Relaxed point defects in Ni3Fe7 (P4/mmm)

Each is one defect in a periodic cell, named by the atoms that it adds and removes. Nearby atoms may have rearranged, and its site needn't be the most stable one. Unless it was free, the lattice is the bulk crystal's, which may come from another functional.

One Fe vacancy (Fe83Ni36, net moment 256.2 μB), relaxed in r2SCAN:
119
Lattice="2.4961 -7.4882 18.4371 -7.4882 14.9763 -18.4371 4.9921 -29.9526 36.8742" pbc="T T T"
Ni -6.241 11.231 -12.961
Fe -6.24 8.736 -9.221
Fe -6.24 11.232 -9.222
Fe -4.991 7.488 -7.26
Ni -3.744 6.239 -5.487
Fe -4.993 4.989 -3.709
Fe -4.998 7.484 -3.716
Fe -3.743 3.728 -1.741
Ni -4.984 5.005 0.032
Ni -2.489 0.009 0.054
Ni -2.489 2.487 0.054
Fe -3.744 -1.279 1.779
Fe -1.23 -1.239 1.771
Fe -3.744 1.248 1.8
Fe -1.089 1.248 1.775
Fe -3.744 3.775 1.779
Fe -2.499 -2.497 3.704
Fe 0.002 -2.496 3.704
Fe -2.488 0.007 3.705
Fe -2.488 2.489 3.705
Ni -3.744 -3.742 5.483
Ni -1.247 -3.743 5.481
Ni -3.745 -1.246 5.476
Ni -1.249 -1.249 5.481
Ni -3.745 1.248 5.481
Fe -2.498 -4.992 7.256
Fe 0 -4.992 7.256
Fe -2.497 -2.495 7.255
Fe -0.001 -2.497 7.255
Fe -2.497 0 7.255
Fe -1.249 -6.24 9.215
Fe -1.249 -3.743 9.215
Fe -3.744 -1.248 9.215
Fe -1.248 -1.247 9.216
Fe -2.497 -7.489 11.175
Fe 0 -7.489 11.175
Fe -2.497 -4.992 11.175
Fe 0 -4.992 11.175
Fe -2.496 -2.495 11.174
Fe 0 -2.495 11.175
Ni -1.248 -8.737 12.947
Ni 1.248 -8.737 12.948
Ni -1.248 -6.24 12.947
Ni 1.247 -6.24 12.948
Ni -1.248 -3.744 12.947
Fe -2.497 -9.981 14.728
Fe 0.001 -9.981 14.728
Fe -2.491 -7.49 14.726
Fe -0.005 -7.49 14.725
Fe -2.491 -4.99 14.726
Fe -0.005 -4.99 14.725
Fe -1.248 -11.216 16.661
Fe 1.258 -11.233 16.69
Fe -1.247 -8.721 16.697
Fe 1.239 -8.735 16.691
Fe -1.247 -6.24 16.694
Fe 1.228 -6.24 16.665
Ni -2.486 -12.492 18.414
Ni -0.01 -12.492 18.414
Ni 2.49 -14.967 18.49
Ni 2.49 -12.489 18.49
Ni -2.488 -9.997 18.469
Ni -0.007 -9.997 18.469
Fe 1.23 -16.215 20.208
Fe -1.248 -16.075 20.205
Fe 1.089 -13.728 20.211
Fe -1.248 -11.382 20.205
Fe 1.23 -11.242 20.208
Fe -0.003 -17.472 22.141
Fe 2.498 -17.473 22.141
Fe 2.487 -14.969 22.142
Fe 2.487 -12.488 22.142
Fe -0.007 -14.972 22.151
Fe -0.007 -12.485 22.151
Ni 1.247 -18.719 23.918
Ni -1.248 -16.227 23.92
Ni 1.249 -16.226 23.918
Ni -1.248 -13.728 23.908
Ni 1.247 -13.728 23.924
Fe -0.001 -19.969 25.692
Fe 2.497 -19.969 25.693
Fe -0.001 -17.474 25.692
Fe 2.495 -17.472 25.692
Fe -0.002 -14.976 25.693
Fe 2.496 -14.976 25.693
Fe 1.249 -21.216 27.653
Fe 3.743 -21.216 27.654
Fe 1.248 -18.721 27.653
Fe 3.743 -18.72 27.652
Fe 1.247 -16.225 27.652
Fe 2.496 -22.464 29.614
Fe 0.001 -19.969 29.614
Fe 2.496 -19.969 29.614
Fe 0 -17.473 29.612
Fe 2.496 -17.473 29.612
Ni 3.745 -23.713 31.385
Ni 1.248 -21.216 31.391
Ni 3.746 -21.216 31.387
Ni 1.248 -18.719 31.387
Ni 3.745 -18.72 31.385
Fe 2.497 -24.964 33.165
Fe 2.501 -22.469 33.159
Fe -0.006 -19.964 33.159
Fe 2.501 -19.964 33.159
Fe 3.735 -26.209 35.128
Fe 1.248 -23.729 35.098
Fe 3.754 -23.712 35.128
Fe 1.248 -21.216 35.09
Fe 3.765 -21.216 35.102
Ni 2.489 -24.948 36.906
Ni 0.01 -22.453 36.851
Ni 2.486 -22.453 36.851
Fe 3.762 -26.218 38.645
Fe 4.999 -29.948 40.588
Fe 4.999 -27.461 40.588
Ni 3.744 -28.705 42.36
Fe 4.993 -29.952 44.13
Fe 6.24 -31.201 46.089
Ni 6.24 -33.696 49.822

One Ni vacancy (Fe84Ni35, net moment 258.1 μB), relaxed in r2SCAN:
119
Lattice="2.4961 -7.4882 18.4371 -7.4882 14.9763 -18.4371 4.9921 -29.9526 36.8742" pbc="T T T"
Ni -6.242 11.235 -12.949
Fe -6.239 8.737 -9.22
Fe -4.992 7.488 -7.26
Ni -3.748 6.245 -5.479
Fe -4.992 5.002 -3.708
Fe -4.992 7.488 -3.662
Fe -3.743 3.753 -1.773
Ni -2.501 0 0.001
Ni -2.496 2.497 0.001
Fe -1.237 -1.234 1.726
Fe -1.237 1.234 1.726
Fe -3.742 -1.254 1.772
Fe -3.742 1.254 1.772
Fe -3.743 3.753 1.773
Fe -2.495 -2.493 3.72
Fe 0 -2.487 3.708
Fe -2.492 0 3.705
Fe -2.495 2.493 3.72
Ni -3.746 -3.747 5.488
Ni -1.247 -3.741 5.489
Ni -3.743 -1.247 5.488
Ni -1.244 -1.243 5.479
Ni -3.743 1.247 5.488
Fe -2.498 -4.993 7.258
Fe 0 -4.991 7.26
Fe -2.495 -2.494 7.257
Fe 0 -2.493 7.259
Fe -2.493 0 7.259
Fe -1.248 -6.239 9.219
Fe -1.248 -3.743 9.219
Fe 1.248 -3.744 9.219
Fe -3.743 -1.248 9.217
Fe -1.248 -1.248 9.219
Fe -2.496 -7.488 11.176
Fe 0.004 -7.488 11.176
Fe -2.496 -4.991 11.177
Fe 0.002 -4.993 11.179
Fe -2.496 -2.493 11.179
Fe -0.001 -2.494 11.18
Ni -1.246 -8.735 12.948
Ni -1.246 -6.242 12.948
Ni -1.249 -3.741 12.949
Ni 1.252 -8.731 12.957
Ni 1.252 -6.246 12.957
Fe -2.495 -9.985 14.717
Fe 0.001 -9.981 14.717
Fe -2.495 -7.488 14.723
Fe 0.005 -7.488 14.732
Fe -2.495 -4.991 14.717
Fe 0.001 -4.996 14.717
Fe -1.247 -11.241 16.664
Fe 1.247 -11.223 16.664
Fe -1.245 -8.742 16.666
Fe 1.259 -8.723 16.712
Fe 1.259 -6.254 16.712
Fe -1.245 -6.234 16.666
Ni 2.496 -14.976 18.437
Ni 0 -12.479 18.436
Ni 2.496 -12.478 18.437
Ni 0 -9.985 18.438
Ni 2.496 -9.983 18.437
Fe -1.259 -16.211 20.162
Fe 1.245 -16.23 20.209
Fe -1.259 -13.742 20.162
Fe 1.245 -13.722 20.209
Fe -1.247 -11.242 20.21
Fe 1.247 -11.223 20.21
Fe -0.005 -14.976 22.142
Fe -0.001 -17.469 22.157
Fe 2.495 -17.473 22.157
Fe 2.495 -14.976 22.152
Fe -0.001 -12.484 22.157
Fe 2.495 -12.48 22.157
Ni 1.249 -18.723 23.926
Ni -1.252 -16.219 23.917
Ni 1.246 -16.223 23.926
Ni -1.252 -13.734 23.917
Ni 1.246 -13.73 23.926
Fe 0.001 -19.97 25.694
Fe 2.496 -19.972 25.696
Fe -0.002 -17.471 25.695
Fe 2.496 -17.473 25.697
Fe -0.004 -14.976 25.698
Fe 2.496 -14.976 25.698
Fe 1.248 -21.217 27.656
Fe 3.743 -21.216 27.658
Fe 1.248 -18.721 27.656
Fe 3.744 -18.72 27.656
Fe 1.248 -16.225 27.656
Fe 2.493 -22.464 29.615
Fe 0 -19.972 29.616
Fe 2.495 -19.97 29.617
Fe 0 -17.473 29.615
Fe 2.498 -17.471 29.616
Ni 3.743 -23.711 31.386
Ni 1.244 -21.222 31.395
Ni 3.743 -21.218 31.386
Ni 1.247 -18.723 31.386
Ni 3.746 -18.718 31.386
Fe 2.495 -24.957 33.154
Fe 2.492 -22.464 33.169
Fe 0 -19.978 33.166
Fe 2.495 -19.972 33.154
Fe 3.743 -26.218 35.101
Fe 1.237 -23.699 35.148
Fe 3.742 -23.719 35.102
Fe 1.237 -21.23 35.148
Fe 3.742 -21.21 35.102
Ni 4.992 -27.458 36.874
Ni 2.496 -24.961 36.873
Ni 4.992 -24.963 36.874
Ni 2.501 -22.464 36.873
Fe 3.743 -26.218 38.647
Fe 4.992 -29.953 40.537
Fe 4.992 -27.466 40.582
Ni 3.748 -28.71 42.353
Fe 4.992 -29.953 44.134
Fe 6.239 -31.201 46.095
Ni 6.242 -33.7 49.823
